Relaxed structures from a DFT study of Cl substituting for Si at the (211) twin boundary in C11b WSi2

They can include metastable forms and reference structures, such as a clean host or a free molecule. Learned potentials proposed many of the starting structures, and made any amorphous part.

A periodic cell (ClSi107W54), relaxed in r2SCAN with the first 27 atoms held:
162
Lattice="9.3358 3.9674 0 -2.8725 7.9348 0 0 0 25.8618" pbc="T T T"
W 0.801 2.884 0
Si 3.208 4.11 0
Si 0.976 5.38 0
Si 8.158 5.38 0
W 2.955 6.852 0
Si -1.82 8.077 0
Si 5.362 8.077 0
Si 3.13 9.347 0
W 5.109 10.819 0
Si 2.856 1.69 1.214
Si 5.011 5.657 1.214
Si 7.165 9.625 1.214
W 5.042 3.079 1.57
W 0.015 7.047 1.57
W 7.197 7.046 1.57
Si 0.013 4.447 1.991
Si 7.195 4.447 1.991
Si 2.168 8.414 1.991
Si 0.013 4.447 23.871
Si 7.195 4.447 23.871
Si 2.168 8.414 23.871
W 5.042 3.079 24.292
W 0.015 7.047 24.292
W 7.197 7.046 24.292
Si 2.856 1.69 24.648
Si 5.011 5.657 24.648
Si 7.165 9.625 24.648
Si 0.036 1.905 2.444
Si 2.19 5.872 2.445
Si 4.345 9.839 2.445
W 2.145 3.313 2.955
W 4.298 7.28 2.954
W 6.454 11.248 2.955
Si 4.286 4.709 3.424
Si -0.74 8.677 3.423
Si 6.441 8.676 3.423
Si 4.316 2.173 3.862
Si -0.71 6.14 3.86
Si 6.47 6.141 3.861
W -0.716 3.568 4.338
W 6.464 3.567 4.338
W 1.437 7.535 4.339
Si 1.432 4.983 4.839
Si 8.614 4.984 4.836
Si 3.586 8.95 4.84
Si 1.447 2.44 5.266
Si 3.599 6.407 5.266
Si 5.755 10.374 5.264
W 3.595 3.835 5.764
W -1.428 7.804 5.766
W 5.749 7.803 5.759
Si -1.439 5.233 6.232
Si 5.743 5.235 6.23
Si 0.716 9.201 6.235
Si 5.749 2.699 6.694
Si 0.726 6.663 6.696
Si 7.903 6.665 6.693
W 7.899 4.099 7.15
W 0.719 4.096 7.158
W 2.866 8.061 7.158
Si 0.714 1.525 7.654
Si 2.867 5.492 7.665
Si 5.023 9.463 7.654
Si 2.881 2.95 8.091
Si -2.146 6.914 8.086
Si 5.032 6.912 8.089
W 5.025 4.364 8.578
W 0.008 8.332 8.599
W 7.183 8.329 8.576
Si -0.007 5.756 9.064
Si 7.172 5.761 9.063
Si 2.152 9.732 9.054
Si 0.015 3.217 9.498
Si 7.207 3.226 9.492
Si 2.192 7.176 9.525
W 4.324 8.605 9.927
W 0.018 0.653 9.951
W 2.162 4.617 9.976
Si 2.107 2.064 10.489
Si 4.285 6.027 10.511
Si 6.421 9.997 10.473
Si 4.308 3.475 10.941
Si -0.746 7.448 10.936
Si 6.414 7.453 10.951
W -0.774 4.817 11.341
W 1.426 8.811 11.335
W 6.463 4.848 11.352
Si -0.713 2.256 11.697
Si 1.308 6.15 11.731
Si 3.641 10.245 11.705
W 1.318 1.074 12.931
Si 3.307 2.546 12.931
Si 1.053 3.778 12.932
Si 8.282 3.807 12.932
W 3.484 4.982 12.931
Si -1.694 6.499 12.931
Si 5.452 6.503 12.931
Cl 2.921 7.865 12.932
W 5.716 9.063 12.931
Si 1.307 6.15 14.131
Si -0.714 2.255 14.164
Si 3.64 10.245 14.157
W -0.775 4.817 14.521
W 6.461 4.848 14.509
W 1.424 8.81 14.526
Si 4.307 3.475 14.921
Si -0.748 7.447 14.926
Si 6.413 7.453 14.91
Si 2.106 2.064 15.373
Si 4.284 6.026 15.351
Si 6.42 9.997 15.389
W 0.017 0.653 15.91
W 2.161 4.617 15.886
W 4.322 8.605 15.935
Si 2.191 7.176 16.337
Si 0.014 3.216 16.364
Si 7.205 3.226 16.37
Si -0.008 5.756 16.798
Si 7.171 5.761 16.799
Si 2.151 9.732 16.807
W 5.024 4.364 17.284
W 0.007 8.332 17.263
W 7.182 8.329 17.286
Si 2.881 2.949 17.77
Si -2.147 6.914 17.776
Si 5.031 6.912 17.773
Si 0.713 1.525 18.208
Si 2.866 5.492 18.197
Si 5.022 9.462 18.209
W 0.718 4.096 18.704
W 7.899 4.099 18.712
W 2.865 8.06 18.704
Si 5.748 2.699 19.168
Si 0.725 6.663 19.166
Si 7.902 6.665 19.169
Si -1.44 5.233 19.63
Si 5.742 5.235 19.632
Si 0.716 9.201 19.627
W 3.594 3.835 20.098
W -1.429 7.803 20.096
W 5.748 7.802 20.103
Si 1.446 2.44 20.596
Si 3.599 6.407 20.595
Si 5.754 10.374 20.598
Si 1.432 4.983 21.023
Si 8.614 4.984 21.026
Si 3.586 8.95 21.021
W -0.716 3.568 21.524
W 6.464 3.567 21.525
W 1.436 7.535 21.523
Si 4.316 2.173 22
Si -0.71 6.14 22.002
Si 6.47 6.141 22.001
Si 4.286 4.709 22.438
Si -0.74 8.676 22.438
Si 6.441 8.676 22.439
W 2.145 3.312 22.906
W 4.298 7.28 22.908
W 6.454 11.248 22.907
Si 0.037 1.905 23.418
Si 2.19 5.872 23.416
Si 4.345 9.839 23.417

A periodic cell (ClSi107W54), relaxed in r2SCAN with the first 27 atoms held:
162
Lattice="9.3358 3.9674 0 -2.8725 7.9348 0 0 0 25.8618" pbc="T T T"
W 0.801 2.884 0
Si 3.208 4.11 0
Si 0.976 5.38 0
Si 8.158 5.38 0
W 2.955 6.852 0
Si -1.82 8.077 0
Si 5.362 8.077 0
Si 3.13 9.347 0
W 5.109 10.819 0
Si 2.856 1.69 1.214
Si 5.011 5.657 1.214
Si 7.165 9.625 1.214
W 5.042 3.079 1.57
W 0.015 7.047 1.57
W 7.197 7.046 1.57
Si 0.013 4.447 1.991
Si 7.195 4.447 1.991
Si 2.168 8.414 1.991
Si 0.013 4.447 23.871
Si 7.195 4.447 23.871
Si 2.168 8.414 23.871
W 5.042 3.079 24.292
W 0.015 7.047 24.292
W 7.197 7.046 24.292
Si 2.856 1.69 24.648
Si 5.011 5.657 24.648
Si 7.165 9.625 24.648
Si 0.03 1.905 2.445
Si 2.185 5.872 2.443
Si 4.34 9.841 2.444
W 2.138 3.314 2.955
W 4.292 7.281 2.953
W 6.446 11.249 2.956
Si 4.278 4.71 3.421
Si -0.749 8.678 3.422
Si 6.431 8.678 3.422
Si 4.307 2.174 3.857
Si -0.721 6.143 3.859
Si 6.46 6.143 3.86
W -0.73 3.57 4.338
W 6.45 3.571 4.339
W 1.426 7.538 4.336
Si 1.416 4.986 4.835
Si 8.598 4.986 4.839
Si 3.574 8.955 4.831
Si 1.429 2.442 5.264
Si 3.584 6.409 5.259
Si 5.736 10.377 5.266
W 3.577 3.835 5.76
W -1.45 7.807 5.765
W 5.729 7.808 5.763
Si -1.46 5.237 6.229
Si 5.723 5.239 6.233
Si 0.698 9.207 6.225
Si 5.727 2.703 6.698
Si 0.699 6.667 6.692
Si 7.878 6.669 6.696
W 0.683 4.101 7.145
W 7.872 4.099 7.157
W 2.849 8.067 7.151
Si 2.856 5.483 7.633
Si 0.686 1.533 7.654
Si 4.994 9.461 7.658
Si 2.848 2.96 8.111
Si -2.178 6.921 8.085
Si 5 6.912 8.098
W 5.013 4.364 8.581
W -0.03 8.331 8.582
W 7.148 8.335 8.588
Si -0.021 5.761 9.057
Si 7.128 5.765 9.061
Si 2.116 9.728 9.076
Si 2.169 7.184 9.431
Si -0.002 3.236 9.499
Si 7.169 3.221 9.505
W 2.152 4.576 9.889
W -0.054 0.67 9.955
W 4.293 8.58 9.975
Si 2.089 2.083 10.481
Si 4.191 6.019 10.536
Si 6.377 9.992 10.473
Si 4.265 3.49 10.945
Si 6.416 7.445 10.934
Si -0.904 7.498 10.856
W -0.786 4.876 11.345
W 6.427 4.851 11.356
W 1.377 8.821 11.36
Si -0.745 2.304 11.704
Si 3.548 10.195 11.714
Cl 1.14 6.472 11.84
W 1.348 1.085 12.923
Si 8.278 3.83 12.889
Si 5.533 6.511 12.949
W 5.661 9.015 12.934
Si 3.343 2.549 12.953
Si 1.125 3.803 12.958
W 3.605 5.015 13.017
Si -1.721 6.531 12.966
Si 3.344 7.783 13.047
Si -0.661 2.274 14.15
Si 1.534 6.193 14.124
Si 3.634 10.22 14.144
W -0.703 4.84 14.508
W 6.495 4.846 14.511
W 1.45 8.824 14.518
Si 4.338 3.476 14.933
Si -0.676 7.437 14.917
Si 6.493 7.444 14.932
Si 2.165 2.052 15.39
Si 4.308 6.013 15.379
Si 6.458 9.989 15.378
W 0.051 0.647 15.897
W 2.199 4.604 15.932
W 4.345 8.575 15.876
Si 0.058 3.218 16.357
Si 7.241 3.217 16.355
Si 2.202 7.175 16.365
Si 0.028 5.752 16.798
Si 7.211 5.753 16.796
Si 2.178 9.719 16.8
W 5.066 4.357 17.283
W 0.034 8.32 17.284
W 7.207 8.328 17.274
Si 2.907 2.944 17.775
Si -2.12 6.912 17.769
Si 5.059 6.911 17.772
Si 0.738 1.519 18.201
Si 2.895 5.486 18.211
Si 5.045 9.453 18.202
W 0.734 4.09 18.711
W 7.921 4.091 18.702
W 2.897 8.059 18.705
Si 5.771 2.694 19.167
Si 0.743 6.66 19.168
Si 7.924 6.661 19.167
Si -1.419 5.231 19.631
Si 5.764 5.231 19.631
Si 0.736 9.197 19.632
W 3.614 3.832 20.101
W -1.415 7.799 20.098
W 5.767 7.8 20.097
Si 1.46 2.436 20.596
Si 3.615 6.404 20.599
Si 5.769 10.372 20.595
Si 1.445 4.98 21.025
Si 8.628 4.98 21.023
Si 3.601 8.948 21.025
W -0.707 3.565 21.526
W 6.476 3.566 21.524
W 1.449 7.533 21.524
Si 4.326 2.171 22.002
Si -0.701 6.139 22.001
Si 6.481 6.139 22.001
Si 4.295 4.708 22.439
Si -0.732 8.675 22.438
Si 6.449 8.675 22.438
W 2.151 3.312 22.907
W 4.306 7.28 22.908
W 6.46 11.247 22.907
Si 0.041 1.904 23.419
Si 2.196 5.871 23.42
Si 4.35 9.839 23.419

A periodic cell (ClSi107W54), relaxed in r2SCAN with the first 27 atoms held:
162
Lattice="9.3358 3.9674 0 -2.8725 7.9348 0 0 0 25.8618" pbc="T T T"
W 0.801 2.884 0
Si 3.208 4.11 0
Si 0.976 5.38 0
Si 8.158 5.38 0
W 2.955 6.852 0
Si -1.82 8.077 0
Si 5.362 8.077 0
Si 3.13 9.347 0
W 5.109 10.819 0
Si 2.856 1.69 1.214
Si 5.011 5.657 1.214
Si 7.165 9.625 1.214
W 5.042 3.079 1.57
W 0.015 7.047 1.57
W 7.197 7.046 1.57
Si 0.013 4.447 1.991
Si 7.195 4.447 1.991
Si 2.168 8.414 1.991
Si 0.013 4.447 23.871
Si 7.195 4.447 23.871
Si 2.168 8.414 23.871
W 5.042 3.079 24.292
W 0.015 7.047 24.292
W 7.197 7.046 24.292
Si 2.856 1.69 24.648
Si 5.011 5.657 24.648
Si 7.165 9.625 24.648
Si 0.035 1.905 2.441
Si 2.189 5.871 2.441
Si 4.345 9.839 2.439
W 2.142 3.312 2.954
W 4.297 7.28 2.953
W 6.452 11.248 2.954
Si 4.284 4.708 3.419
Si -0.743 8.676 3.42
Si 6.439 8.677 3.419
Si 4.314 2.172 3.857
Si -0.713 6.141 3.858
Si 6.47 6.141 3.854
W -0.719 3.569 4.339
W 6.462 3.567 4.334
W 1.435 7.535 4.339
Si 1.429 4.982 4.835
Si 8.612 4.983 4.834
Si 3.585 8.949 4.831
Si 1.442 2.44 5.262
Si 3.597 6.406 5.26
Si 5.751 10.375 5.261
W 3.592 3.834 5.758
W -1.434 7.803 5.763
W 5.746 7.805 5.758
Si -1.441 5.234 6.228
Si 5.746 5.237 6.21
Si 0.712 9.2 6.225
Si 5.75 2.697 6.681
Si 0.718 6.662 6.689
Si 7.9 6.666 6.69
W 0.714 4.096 7.162
W 7.895 4.095 7.151
W 2.867 8.061 7.158
Si 0.706 1.522 7.653
Si 2.864 5.491 7.652
Si 5.019 9.459 7.655
Si 2.873 2.945 8.08
Si -2.153 6.914 8.086
Si 5.032 6.921 8.079
W 5.034 4.371 8.547
W 0.007 8.324 8.581
W 7.175 8.33 8.576
Si 2.157 9.714 9.038
Si -0.015 5.758 9.065
Si 7.175 5.763 9.055
Si 0.017 3.224 9.505
Si 7.203 3.219 9.499
Si 2.175 7.175 9.501
W -0.003 0.651 9.95
W 2.181 4.613 9.972
W 4.308 8.583 9.969
Si 2.101 2.039 10.462
Si 4.283 6.038 10.47
Si 6.422 9.996 10.487
Si 4.331 3.515 10.785
Si 6.456 7.447 10.935
Si -0.75 7.463 10.941
W 6.437 4.847 11.342
W -0.756 4.86 11.346
W 1.392 8.819 11.363
Si -0.714 2.276 11.705
Si 1.434 6.229 11.725
Si 3.621 10.207 11.746
W 1.294 1.083 12.931
Cl 3.619 2.541 12.931
Si 1.019 3.825 12.932
Si 8.313 3.835 12.932
W 3.516 5.047 12.931
Si -1.709 6.537 12.931
Si 5.494 6.499 12.931
Si 3.302 7.776 12.932
W 5.685 8.996 12.931
Si 1.433 6.229 14.136
Si 3.62 10.207 14.116
Si -0.715 2.277 14.156
W 6.436 4.848 14.52
W -0.757 4.861 14.516
W 1.392 8.82 14.499
Si 6.455 7.448 14.927
Si -0.751 7.464 14.921
Si 4.33 3.515 15.077
Si 2.1 2.039 15.4
Si 4.282 6.038 15.392
Si 6.421 9.996 15.375
W -0.004 0.651 15.911
W 2.18 4.613 15.889
W 4.306 8.583 15.892
Si 0.016 3.225 16.357
Si 7.202 3.219 16.363
Si 2.173 7.175 16.362
Si -0.016 5.758 16.797
Si 7.174 5.764 16.807
Si 2.156 9.715 16.824
W 5.033 4.372 17.314
W 0.006 8.325 17.281
W 7.174 8.33 17.285
Si 2.872 2.945 17.781
Si -2.153 6.915 17.776
Si 5.031 6.921 17.783
Si 0.705 1.523 18.209
Si 2.863 5.491 18.21
Si 5.019 9.459 18.207
W 0.714 4.097 18.7
W 7.894 4.095 18.711
W 2.867 8.061 18.704
Si 5.749 2.697 19.181
Si 0.718 6.663 19.173
Si 7.9 6.666 19.172
Si -1.442 5.234 19.634
Si 0.711 9.201 19.637
Si 5.745 5.237 19.652
W 3.591 3.834 20.103
W -1.434 7.803 20.099
W 5.745 7.805 20.104
Si 1.442 2.44 20.6
Si 3.597 6.407 20.602
Si 5.751 10.375 20.6
Si 1.429 4.982 21.027
Si 8.611 4.983 21.028
Si 3.585 8.949 21.031
W -0.719 3.569 21.523
W 6.462 3.567 21.528
W 1.435 7.535 21.524
Si 4.314 2.172 22.005
Si -0.713 6.141 22.004
Si 6.47 6.141 22.008
Si 4.284 4.709 22.443
Si -0.743 8.676 22.441
Si 6.439 8.677 22.442
W 2.142 3.312 22.907
W 4.297 7.28 22.909
W 6.452 11.248 22.908
Si 0.035 1.905 23.421
Si 2.189 5.871 23.421
Si 4.345 9.839 23.422

A periodic cell (ClSi107W54), relaxed in r2SCAN with the first 27 atoms held:
162
Lattice="9.3358 3.9674 0 -2.8725 7.9348 0 0 0 25.8618" pbc="T T T"
W 0.801 2.884 0
Si 3.208 4.11 0
Si 0.976 5.38 0
Si 8.158 5.38 0
W 2.955 6.852 0
Si -1.82 8.077 0
Si 5.362 8.077 0
Si 3.13 9.347 0
W 5.109 10.819 0
Si 2.856 1.69 1.214
Si 5.011 5.657 1.214
Si 7.165 9.625 1.214
W 5.042 3.079 1.57
W 0.015 7.047 1.57
W 7.197 7.046 1.57
Si 0.013 4.447 1.991
Si 7.195 4.447 1.991
Si 2.168 8.414 1.991
Si 0.013 4.447 23.871
Si 7.195 4.447 23.871
Si 2.168 8.414 23.871
W 5.042 3.079 24.292
W 0.015 7.047 24.292
W 7.197 7.046 24.292
Si 2.856 1.69 24.648
Si 5.011 5.657 24.648
Si 7.165 9.625 24.648
Si 0.038 1.906 2.439
Si 2.194 5.873 2.436
Si 4.347 9.841 2.441
W 2.148 3.316 2.951
W 4.302 7.285 2.951
W 6.456 11.249 2.954
Si 4.292 4.714 3.413
Si -0.739 8.678 3.418
Si 6.443 8.678 3.422
Si 4.323 2.175 3.853
Si -0.707 6.141 3.857
Si 6.474 6.144 3.86
W -0.711 3.57 4.341
W 6.471 3.572 4.339
W 1.441 7.536 4.335
Si 1.44 4.986 4.827
Si 8.618 4.984 4.836
Si 3.593 8.956 4.835
Si 1.451 2.44 5.255
Si 3.607 6.414 5.259
Si 5.759 10.379 5.266
W 3.608 3.845 5.743
W -1.43 7.804 5.753
W 5.755 7.806 5.764
Si -1.434 5.24 6.226
Si 5.752 5.238 6.229
Si 0.737 9.193 6.204
Si 5.759 2.699 6.697
Si 0.727 6.664 6.698
Si 7.911 6.669 6.691
W 0.731 4.093 7.156
W 7.905 4.103 7.169
W 2.887 8.067 7.151
Si 0.736 1.52 7.647
Si 2.88 5.504 7.649
Si 5.017 9.467 7.656
Si 2.927 2.95 7.99
Si -2.133 6.924 8.094
Si 5.041 6.918 8.09
W 0.043 8.285 8.525
W 5.037 4.358 8.589
W 7.172 8.345 8.574
Si 0.008 5.774 9.064
Si 7.176 5.759 9.067
Si 2.137 9.717 9.088
Si -0.093 3.268 9.445
Si 7.225 3.221 9.511
Si 2.203 7.184 9.509
W 2.172 4.625 9.932
W 0.041 0.684 9.969
W 4.343 8.591 9.96
Cl 2.034 2.288 10.395
Si 4.277 6.023 10.489
Si 6.447 10.009 10.48
Si 6.468 7.457 10.948
Si 4.397 3.49 10.99
Si -0.689 7.447 10.979
W -0.72 4.853 11.365
W 6.48 4.856 11.364
W 1.509 8.779 11.409
Si 1.49 6.214 11.718
Si 3.658 10.202 11.725
Si -0.671 2.278 11.757
Si 3.333 2.526 12.931
Si -1.707 6.519 12.943
Si 5.487 6.521 12.926
W 5.661 9.009 12.946
W 1.324 1.064 13.041
Si 8.274 3.814 12.984
W 3.521 5.036 12.95
Si 3.247 7.772 12.961
Si 1.099 3.809 13.059
Si -0.745 2.266 14.173
Si 1.429 6.25 14.154
Si 3.577 10.194 14.162
W 6.418 4.846 14.518
W -0.762 4.851 14.526
W 1.406 8.806 14.544
Si 4.273 3.467 14.929
Si -0.751 7.443 14.947
Si 6.427 7.446 14.939
Si 2.101 2.05 15.394
Si 4.255 6.014 15.397
Si 6.406 9.988 15.399
W -0.015 0.644 15.912
W 2.145 4.609 15.894
W 4.301 8.578 15.903
Si 0.001 3.214 16.376
Si 7.181 3.216 16.372
Si 2.158 7.178 16.374
Si -0.024 5.752 16.809
Si 7.156 5.75 16.809
Si 2.128 9.719 16.812
W 5.008 4.357 17.29
W -0.02 8.323 17.297
W 7.162 8.323 17.291
Si 2.862 2.943 17.78
Si -2.165 6.909 17.785
Si 5.016 6.91 17.784
Si 0.695 1.518 18.215
Si 2.85 5.485 18.213
Si 5.005 9.454 18.213
W 0.702 4.091 18.711
W 7.881 4.089 18.714
W 2.856 8.058 18.711
Si 5.734 2.692 19.177
Si 0.708 6.659 19.176
Si 7.889 6.659 19.176
Si -1.452 5.229 19.639
Si 5.729 5.23 19.637
Si 0.702 9.197 19.639
W 3.582 3.831 20.105
W -1.445 7.798 20.106
W 5.737 7.799 20.105
Si 1.434 2.436 20.602
Si 3.588 6.403 20.602
Si 5.742 10.37 20.603
Si 1.422 4.98 21.03
Si 8.603 4.98 21.03
Si 3.577 8.947 21.03
W -0.726 3.565 21.527
W 6.456 3.565 21.528
W 1.429 7.533 21.527
Si 4.309 2.171 22.006
Si -0.718 6.138 22.006
Si 6.463 6.138 22.005
Si 4.28 4.707 22.442
Si -0.747 8.674 22.443
Si 6.434 8.674 22.443
W 2.139 3.311 22.909
W 4.294 7.277 22.909
W 6.448 11.245 22.91
Si 0.033 1.903 23.421
Si 2.187 5.87 23.421
Si 4.341 9.838 23.421

A periodic cell (ClSi107W54), relaxed in r2SCAN with the first 27 atoms held:
162
Lattice="9.3358 3.9674 0 -2.8725 7.9348 0 0 0 25.8618" pbc="T T T"
W 0.801 2.884 0
Si 3.208 4.11 0
Si 0.976 5.38 0
Si 8.158 5.38 0
W 2.955 6.852 0
Si -1.82 8.077 0
Si 5.362 8.077 0
Si 3.13 9.347 0
W 5.109 10.819 0
Si 2.856 1.69 1.214
Si 5.011 5.657 1.214
Si 7.165 9.625 1.214
W 5.042 3.079 1.57
W 0.015 7.047 1.57
W 7.197 7.046 1.57
Si 0.013 4.447 1.991
Si 7.195 4.447 1.991
Si 2.168 8.414 1.991
Si 0.013 4.447 23.871
Si 7.195 4.447 23.871
Si 2.168 8.414 23.871
W 5.042 3.079 24.292
W 0.015 7.047 24.292
W 7.197 7.046 24.292
Si 2.856 1.69 24.648
Si 5.011 5.657 24.648
Si 7.165 9.625 24.648
Si 0.045 1.908 2.444
Si 2.199 5.874 2.442
Si 4.355 9.843 2.441
W 2.157 3.318 2.949
W 4.312 7.286 2.948
W 6.467 11.254 2.949
Si 4.301 4.715 3.42
Si -0.726 8.682 3.426
Si 6.456 8.684 3.423
Si 4.333 2.177 3.86
Si -0.695 6.146 3.864
Si 6.489 6.147 3.861
W -0.696 3.575 4.335
W 6.487 3.575 4.332
W 1.458 7.542 4.331
Si 1.455 4.99 4.837
Si 8.639 4.992 4.836
Si 3.612 8.958 4.831
Si 1.472 2.447 5.263
Si 3.628 6.415 5.261
Si 5.784 10.386 5.266
W 3.628 3.846 5.747
W -1.407 7.812 5.76
W 5.78 7.814 5.754
Si 5.779 5.245 6.229
Si -1.412 5.254 6.242
Si 0.745 9.212 6.238
Si 5.79 2.706 6.682
Si 0.761 6.671 6.681
Si 7.938 6.677 6.691
W 7.936 4.109 7.146
W 2.918 8.069 7.145
W 0.75 4.116 7.156
Si 2.91 5.502 7.65
Si 5.074 9.48 7.648
Si 0.752 1.547 7.661
Si 2.93 2.959 8.067
Si 5.078 6.927 8.079
Si -2.07 6.95 8.15
W 0.082 8.373 8.524
W 5.082 4.381 8.573
W 7.223 8.345 8.574
Si 2.212 9.743 9.032
Si 0.044 5.761 9.059
Si 7.244 5.782 9.066
Si 0.058 3.248 9.538
Si 7.244 3.235 9.488
Si 2.195 7.186 9.481
W 2.229 4.606 9.947
W 4.378 8.595 9.94
W 0.003 0.697 9.952
Si 2.19 2.069 10.392
Si 4.33 6.029 10.451
Si 6.445 9.992 10.451
Si 4.368 3.466 10.937
Si 6.507 7.472 10.948
W 6.491 4.86 11.345
W 1.61 8.797 11.324
W -0.69 4.85 11.434
Cl -0.569 7.436 11.431
Si -0.66 2.312 11.72
Si 1.749 6.211 11.741
Si 3.661 10.205 11.693
Si 3.299 2.467 12.841
Si 8.217 3.841 12.922
Si 5.495 6.493 12.894
W 3.563 4.985 12.96
W 5.599 8.973 12.961
W 1.222 1.103 13.114
Si 1.102 3.794 13.095
Si -1.907 6.526 13.115
Si 3.276 7.757 13.076
Si 1.353 6.227 14.106
Si 3.534 10.189 14.147
Si -0.791 2.262 14.195
W -0.805 4.844 14.541
W 6.399 4.832 14.512
W 1.358 8.799 14.52
Si 4.235 3.438 14.916
Si 6.384 7.423 14.944
Si -0.778 7.442 14.992
Si 2.055 2.055 15.374
Si 4.215 5.995 15.374
Si 6.362 9.966 15.444
W -0.053 0.635 15.934
W 2.107 4.604 15.886
W 4.259 8.562 15.885
Si -0.033 3.208 16.39
Si 7.145 3.205 16.365
Si 2.118 7.163 16.36
Si -0.053 5.74 16.82
Si 7.121 5.739 16.814
Si 2.095 9.705 16.802
W 4.977 4.343 17.279
W -0.044 8.315 17.299
W 7.128 8.312 17.298
Si 2.833 2.937 17.774
Si -2.193 6.903 17.797
Si 4.985 6.899 17.777
Si 0.672 1.511 18.219
Si 2.825 5.477 18.207
Si 4.973 9.444 18.215
W 0.678 4.084 18.714
W 7.853 4.08 18.715
W 2.832 8.049 18.705
Si 5.709 2.685 19.172
Si 7.866 6.65 19.18
Si 0.687 6.654 19.178
Si -1.472 5.222 19.643
Si 5.706 5.222 19.636
Si 0.683 9.192 19.64
W 3.563 3.826 20.102
W -1.463 7.793 20.108
W 5.717 7.791 20.103
Si 1.418 2.43 20.605
Si 3.571 6.398 20.601
Si 5.725 10.364 20.604
Si 1.408 4.976 21.031
Si 8.588 4.974 21.03
Si 3.56 8.942 21.026
W -0.738 3.561 21.527
W 6.442 3.56 21.526
W 1.417 7.529 21.527
Si 4.298 2.167 22.006
Si -0.728 6.134 22.008
Si 6.452 6.134 22.005
Si 4.271 4.704 22.442
Si -0.756 8.671 22.445
Si 6.425 8.67 22.443
W 2.132 3.308 22.909
W 4.286 7.274 22.907
W 6.44 11.242 22.908
Si 0.028 1.901 23.421
Si 2.182 5.869 23.421
Si 4.336 9.836 23.419

A periodic cell (ClSi107W54), relaxed in r2SCAN with the first 27 atoms held:
162
Lattice="9.3358 3.9674 0 -2.8725 7.9348 0 0 0 25.8618" pbc="T T T"
W 0.801 2.884 0
Si 3.208 4.11 0
Si 0.976 5.38 0
Si 8.158 5.38 0
W 2.955 6.852 0
Si -1.82 8.077 0
Si 5.362 8.077 0
Si 3.13 9.347 0
W 5.109 10.819 0
Si 2.856 1.69 1.214
Si 5.011 5.657 1.214
Si 7.165 9.625 1.214
W 5.042 3.079 1.57
W 0.015 7.047 1.57
W 7.197 7.046 1.57
Si 0.013 4.447 1.991
Si 7.195 4.447 1.991
Si 2.168 8.414 1.991
Si 0.013 4.447 23.871
Si 7.195 4.447 23.871
Si 2.168 8.414 23.871
W 5.042 3.079 24.292
W 0.015 7.047 24.292
W 7.197 7.046 24.292
Si 2.856 1.69 24.648
Si 5.011 5.657 24.648
Si 7.165 9.625 24.648
Si 0.036 1.907 2.446
Si 2.189 5.873 2.445
Si 4.346 9.839 2.442
W 2.145 3.315 2.955
W 4.3 7.283 2.95
W 6.454 11.249 2.954
Si 4.286 4.71 3.419
Si -0.74 8.678 3.423
Si 6.441 8.678 3.422
Si 4.318 2.172 3.854
Si -0.709 6.145 3.863
Si 6.472 6.141 3.861
W -0.716 3.571 4.34
W 6.468 3.571 4.33
W 1.431 7.537 4.335
Si 1.426 4.995 4.843
Si 8.615 4.983 4.839
Si 3.582 8.954 4.847
Si 3.603 6.41 5.249
Si 1.442 2.442 5.261
Si 5.754 10.374 5.261
W 3.594 3.844 5.759
W -1.435 7.804 5.76
W 5.759 7.8 5.762
Si -1.433 5.241 6.228
Si 5.746 5.233 6.226
Si 0.711 9.217 6.221
Si 5.754 2.697 6.682
Si 0.747 6.685 6.744
Si 7.902 6.662 6.691
W 2.889 8.094 7.1
W 0.704 4.103 7.158
W 7.899 4.098 7.166
Si 2.882 5.468 7.602
Si 5.02 9.455 7.649
Si 0.726 1.531 7.662
Si 2.86 2.96 8.104
Si -2.16 6.916 8.081
Si 5.019 6.906 8.078
W 5.038 4.351 8.608
W 7.174 8.322 8.589
W -0.054 8.37 8.561
Si -0.07 5.742 9.037
Si 2.124 9.741 9.018
Si 7.19 5.745 9.063
Si 0.048 3.22 9.507
Si 7.223 3.198 9.514
Cl 2.307 7.097 9.782
W 0.018 0.644 9.971
W 2.196 4.62 10.004
W 4.328 8.54 9.958
Si 2.121 2.077 10.48
Si 6.44 9.986 10.488
Si 4.43 5.946 10.558
Si -0.724 7.447 10.911
Si 6.478 7.429 10.942
Si 4.318 3.445 10.953
W -0.73 4.829 11.354
W 6.513 4.808 11.378
W 1.407 8.79 11.36
Si -0.679 2.263 11.72
Si 3.624 10.17 11.738
Si 1.366 6.167 11.9
W 1.361 1.068 12.938
Si 3.338 2.546 12.937
W 3.515 5.042 12.93
Si -1.676 6.508 12.918
Si 5.513 6.491 12.933
W 5.684 8.991 12.931
Si 1.101 3.777 12.987
Si 8.315 3.791 12.984
Si 3.277 7.782 13.031
Si -0.717 2.265 14.144
Si 3.589 10.209 14.13
Si 1.438 6.255 14.206
W -0.741 4.843 14.511
W 6.446 4.842 14.518
W 1.406 8.82 14.519
Si 4.295 3.476 14.935
Si -0.74 7.444 14.933
Si 6.451 7.441 14.932
Si 2.111 2.053 15.389
Si 4.272 6.017 15.38
Si 6.422 9.984 15.377
W 0.004 0.641 15.886
W 2.16 4.61 15.895
W 4.311 8.578 15.881
Si 0.016 3.214 16.363
Si 7.198 3.211 16.36
Si 2.175 7.19 16.383
Si -0.013 5.752 16.806
Si 7.17 5.751 16.802
Si 2.145 9.724 16.802
W 5.024 4.358 17.283
W -0.005 8.326 17.283
W 7.177 8.324 17.278
Si 2.875 2.942 17.78
Si -2.155 6.911 17.775
Si 5.028 6.912 17.774
Si 0.707 1.518 18.205
Si 2.864 5.485 18.208
Si 5.017 9.452 18.204
W 0.712 4.092 18.702
W 7.894 4.091 18.701
W 2.868 8.06 18.705
Si 5.746 2.694 19.172
Si 0.718 6.661 19.173
Si 7.899 6.661 19.171
Si -1.443 5.23 19.634
Si 5.739 5.231 19.634
Si 0.712 9.198 19.635
W 3.591 3.832 20.099
W -1.436 7.799 20.097
W 5.746 7.8 20.097
Si 1.441 2.437 20.598
Si 3.596 6.404 20.599
Si 5.75 10.371 20.598
Si 1.429 4.98 21.026
Si 8.61 4.98 21.025
Si 3.584 8.948 21.028
W -0.72 3.566 21.522
W 6.462 3.566 21.523
W 1.435 7.533 21.523
Si 4.314 2.171 22.004
Si -0.713 6.139 22.003
Si 6.468 6.139 22.003
Si 4.284 4.707 22.441
Si -0.743 8.674 22.44
Si 6.438 8.674 22.44
W 2.142 3.311 22.905
W 4.297 7.278 22.905
W 6.451 11.246 22.905
Si 0.035 1.903 23.419
Si 2.189 5.871 23.42
Si 4.344 9.838 23.42
